Relaxed point defects in HfCu4Si2 (P42/mnm)

Each is one defect in a periodic cell, named by the atoms that it adds and removes. Nearby atoms may have rearranged, and its site needn't be the most stable one. Unless it was free, the lattice is the bulk crystal's, which may come from another functional.

One interstitial H atom (Cu32HHf8Si16), relaxed in r2SCAN with the lattice free:
57
Lattice="-7.0183 -7.0116 0 -7.0175 7.0107 0 0.0004 7.0112 -7.5652" pbc="T T T"
Hf -7.019 -0.015 -5.678
Si -4.994 2.003 -5.675
Cu -8.101 2.835 -5.687
Cu -5.916 4.161 -5.673
Si -9.02 4.998 -5.679
Si -2.008 4.995 -5.677
Cu -11.181 5.921 -5.68
Cu -4.162 5.913 -5.676
Hf -7.011 7.008 -5.676
Cu -9.855 8.1 -5.674
Cu -2.841 8.091 -5.672
Si -5.001 9.008 -5.677
Cu -8.103 9.857 -5.679
Cu -5.918 11.165 -5.673
Cu -7.67 -2.418 -3.787
Si -5.508 -1.509 -3.786
Cu -9.425 -0.664 -3.786
Cu -4.601 0.648 -3.789
Si -8.508 1.497 -3.784
Cu -6.351 2.406 -3.788
Hf -10.521 3.497 -3.795
Hf -3.503 3.497 -3.779
Cu -7.67 4.593 -3.787
Si -5.508 5.502 -3.789
Cu -9.424 6.347 -3.789
Cu -4.601 7.66 -3.785
Si -8.507 8.508 -3.79
Cu -6.351 9.417 -3.786
Cu -8.102 -4.176 -1.888
Cu -5.916 -2.851 -1.902
Si -9.02 -2.013 -1.895
Cu -11.181 -1.091 -1.894
Cu -4.162 -1.098 -1.899
Hf -7.011 -0.003 -1.899
Cu -9.856 1.089 -1.9
Cu -2.841 1.08 -1.902
Si -12.012 2.003 -1.9
Si -5.002 1.997 -1.897
Cu -8.104 2.846 -1.895
Cu -5.919 4.154 -1.902
Si -9.026 4.995 -1.897
Hf -7.018 6.996 -1.897
H -6.976 -6.391 -0.005
Cu -6.335 -4.549 -0.005
Cu -7.668 -2.405 -0.005
Si -5.505 -1.504 -0.005
Cu -9.412 -0.661 -0.005
Cu -2.433 -0.669 -0.005
Cu -11.582 0.656 -0.005
Cu -4.604 0.656 -0.005
Si -8.509 1.497 -0.005
Si -1.571 1.53 -0.005
Cu -6.352 2.408 -0.005
Hf -10.516 3.499 -0.005
Hf -3.524 3.522 -0.005
Cu -7.668 4.602 -0.005
Si -5.487 5.474 -0.005
